Relaxed structures from a DFT study of a free-standing 1.65 nm diameter [100] nanowire of MoSi2 (I4/mmm); 51 atoms per repeat

They can include metastable forms, forms that only their symmetry keeps from distorting, and reference structures, such as a clean host or a free molecule. Many lattices were held, and may come from another functional.

A wire (17 Mo and 34 Si atoms), relaxed in PBEsol:
51
Lattice="3.2033 0 0 0 27.2 0 0 -13.6 23.5559" pbc="T F F"
Si 1.602 5.608 4.41
Si 1.602 8.956 4.43
Mo 0 7.275 5.56
Mo 0 4.12 5.661
Mo 0 10.439 5.686
Si 1.602 2.572 6.876
Si 1.602 5.669 6.888
Si 1.602 8.87 6.896
Si 1.602 11.972 6.937
Si 0 0.838 8.247
Si 0 4.088 8.181
Si 0 7.27 8.171
Si 0 10.439 8.2
Si 0 13.684 8.269
Mo 1.602 2.509 9.445
Mo 1.602 5.69 9.485
Mo 1.602 8.818 9.487
Mo 1.602 11.967 9.49
Mo 1.602 -0.56 9.623
Si 0 0.88 10.801
Si 0 4.104 10.762
Si 0 7.267 10.782
Si 0 10.422 10.791
Si 0 13.572 10.784
Si 1.602 -0.598 12.083
Si 1.602 2.531 12.082
Si 1.602 5.68 12.105
Si 1.602 8.85 12.112
Si 1.602 12.065 12.072
Mo 0 13.51 13.338
Mo 0 0.979 13.38
Mo 0 4.118 13.382
Mo 0 7.263 13.416
Mo 0 10.405 13.385
Si 1.602 -0.744 14.615
Si 1.602 12.081 14.632
Si 1.602 2.503 14.676
Si 1.602 5.677 14.711
Si 1.602 8.857 14.708
Si 0 0.963 15.944
Si 0 10.485 15.949
Si 0 13.519 15.888
Si 0 4.063 15.975
Si 0 7.267 16.02
Mo 1.602 2.499 17.182
Mo 1.602 12.02 17.19
Mo 1.602 5.658 17.306
Mo 1.602 8.879 17.298
Si 0 3.984 18.439
Si 0 10.545 18.419
Si 0 7.273 18.507

A wire (17 Mo and 34 Si atoms), relaxed in r2SCAN:
51
Lattice="3.2033 0 0 0 27.2 0 0 -13.6 23.5559" pbc="T F F"
Si 1.602 5.588 4.406
Si 1.602 8.98 4.427
Mo 0 7.277 5.544
Mo 0 4.094 5.657
Mo 0 10.468 5.682
Si 1.602 2.553 6.885
Si 1.602 5.657 6.876
Si 1.602 8.887 6.885
Si 1.602 11.998 6.948
Si 0 4.078 8.18
Si 0 7.273 8.159
Si 0 10.454 8.197
Si 0 0.808 8.262
Si 0 13.727 8.28
Mo 1.602 2.495 9.447
Mo 1.602 5.685 9.48
Mo 1.602 8.825 9.482
Mo 1.602 11.985 9.492
Mo 1.602 -0.608 9.63
Si 0 0.845 10.803
Si 0 4.096 10.763
Si 0 7.27 10.779
Si 0 10.435 10.791
Si 0 13.588 10.773
Si 1.602 -0.62 12.092
Si 1.602 2.514 12.081
Si 1.602 5.678 12.109
Si 1.602 8.857 12.116
Si 1.602 12.089 12.073
Mo 0 13.546 13.33
Mo 0 0.962 13.377
Mo 0 4.11 13.387
Mo 0 7.266 13.423
Mo 0 10.422 13.39
Si 1.602 -0.8 14.584
Si 1.602 12.113 14.63
Si 1.602 2.485 14.677
Si 1.602 5.67 14.722
Si 1.602 8.867 14.718
Si 0 0.932 15.926
Si 0 13.554 15.88
Si 0 4.039 15.983
Si 0 7.268 16.032
Si 0 10.514 15.953
Mo 1.602 2.46 17.186
Mo 1.602 12.067 17.19
Mo 1.602 5.644 17.318
Mo 1.602 8.896 17.308
Si 0 3.948 18.44
Si 0 10.587 18.41
Si 0 7.273 18.511

A wire (17 Mo and 34 Si atoms, net moment 1.4 μB), relaxed in r2SCAN:
51
Lattice="3.2033 0 0 0 27.2 0 0 -13.6 23.5559" pbc="T F F"
Si 1.602 5.591 4.409
Si 1.602 8.979 4.429
Mo 0 7.277 5.546
Mo 0 4.093 5.659
Mo 0 10.468 5.682
Si 1.602 2.554 6.885
Si 1.602 5.657 6.877
Si 1.602 8.887 6.886
Si 1.602 11.997 6.948
Si 0 4.079 8.18
Si 0 7.273 8.161
Si 0 10.454 8.197
Si 0 0.817 8.263
Si 0 13.728 8.281
Mo 1.602 2.49 9.45
Mo 1.602 5.685 9.481
Mo 1.602 8.826 9.482
Mo 1.602 11.985 9.491
Mo 1.602 -0.614 9.627
Si 0 0.847 10.803
Si 0 4.095 10.762
Si 0 7.269 10.779
Si 0 10.435 10.79
Si 0 13.588 10.771
Si 1.602 -0.624 12.097
Si 1.602 2.515 12.082
Si 1.602 5.677 12.109
Si 1.602 8.857 12.116
Si 1.602 12.091 12.071
Mo 0 13.546 13.33
Mo 0 0.96 13.374
Mo 0 4.109 13.386
Mo 0 7.266 13.423
Mo 0 10.424 13.39
Si 1.602 -0.803 14.583
Si 1.602 12.114 14.63
Si 1.602 2.487 14.677
Si 1.602 5.671 14.722
Si 1.602 8.867 14.718
Si 0 0.932 15.925
Si 0 13.555 15.879
Si 0 4.039 15.983
Si 0 7.269 16.032
Si 0 10.514 15.953
Mo 1.602 2.459 17.185
Mo 1.602 12.067 17.19
Mo 1.602 5.644 17.316
Mo 1.602 8.897 17.307
Si 0 3.949 18.438
Si 0 10.586 18.41
Si 0 7.274 18.509
